Relaxed crystal structures

Li2MgHfS4 (I-4m2), relaxed in r2SCAN:
{"group": "I-4m2", "cell": {"a": 5.141, "c": 10.623}, "sites": [["Li", "2a", 0, 0, 0], ["Li", "2c", 0, 0.5, 0.25], ["Mg", "2b", 0, 0, 0.5], ["Hf", "2d", 0, 0.5, 0.75], ["S", "4e", 0, 0, 0.2557], ["S", "4f", 0, 0.5, 0.5145]]}

Y4Mg2Se3S5 (R3m), relaxed in r2SCAN:
{"group": "R3m", "cell": {"a": 8.015, "c": 19.594}, "sites": [["Mg", "3a", 0, 0, 0.1335], ["Mg", "3a", 0, 0, 0.8738], ["Y", "3a", 0, 0, 0.502], ["Y", "9b", 0.5023, 0.4977, -0.0018], ["S", "3a", 0, 0, 0.2587], ["S", "3a", 0, 0, 0.7436], ["Se", "9b", 0.1698, 0.8302, 0.0824], ["S", "9b", 0.8271, 0.1729, 0.9176]]}

MgS (Pm-3n), relaxed in r2SCAN:
{"group": "Pm-3n", "cell": {"a": 6.945}, "sites": [["Mg", "6c", 0.25, 0, 0.5], ["S", "6d", 0.25, 0.5, 0]]}

Gd2MgSeS3 (R-3m), relaxed in r2SCAN:
{"group": "R-3m", "cell": {"a": 8.001, "c": 19.79}, "sites": [["Mg", "6c", 0, 0, 0.1163], ["Gd", "3b", 0, 0, 0.5], ["Gd", "9e", 0.5, 0, 0], ["Se", "6c", 0, 0, 0.248], ["S", "18h", 0.1738, 0.8262, 0.0808]]}

MgCd2TeS2 (I-4m2), relaxed in r2SCAN:
{"group": "I-4m2", "cell": {"a": 4.303, "c": 17.717}, "sites": [["Mg", "2a", 0, 0, 0], ["Cd", "4e", 0, 0, 0.3506], ["S", "4f", 0, 0.5, 0.0696], ["Te", "2d", 0, 0.5, 0.75]]}

Mg2Al4Te3S5 (P1), relaxed in r2SCAN:
{"group": "P1", "cell": {"a": 5.939, "b": 5.717, "c": 10.773, "alpha": 90.28, "beta": 92.76, "gamma": 89.37}, "sites": [["Mg", "1a", 0.95, 0, 0], ["Mg", "1a", 0.4774, 0.4953, 0.471], ["Al", "1a", 0.507, 0.5031, 0.0027], ["Al", "1a", 0.0067, 0.0287, 0.4868], ["Al", "1a", 0.9789, 0.523, 0.2549], ["Al", "1a", 0.4786, 0.0428, 0.7408], ["Te", "1a", 0.2657, 0.2496, 0.1476], ["Te", "1a", 0.7563, 0.7745, 0.6242], ["Te", "1a", 0.2349, 0.7388, 0.8539], ["S", "1a", 0.7355, 0.7292, 0.1279], ["S", "1a", 0.249, 0.2514, 0.6059], ["S", "1a", 0.7796, 0.2682, 0.3657], ["S", "1a", 0.7006, 0.2643, 0.874], ["S", "1a", 0.1996, 0.7705, 0.3682]]}

Y4Mg2Se3S5 (Cm), relaxed in r2SCAN:
{"group": "Cm", "cell": {"a": 13.853, "b": 8.008, "c": 7.996, "beta": 125.14}, "sites": [["Y", "2a", 0, 0, 0], ["Y", "2a", 0.0017, 0, 0.5097], ["Y", "4b", 0.2492, 0.2514, 0.0012], ["Mg", "2a", 0.383, 0, 0.6539], ["Mg", "2a", 0.6428, 0, 0.3948], ["Se", "2a", 0.251, 0, 0.2544], ["Se", "4b", 0.0005, 0.2474, 0.2544], ["S", "2a", 0.2451, 0, 0.7631], ["S", "2a", 0.7588, 0, 0.7745], ["S", "2a", 0.76, 0, 0.2489], ["S", "4b", 0.0071, 0.2395, 0.7623]]}
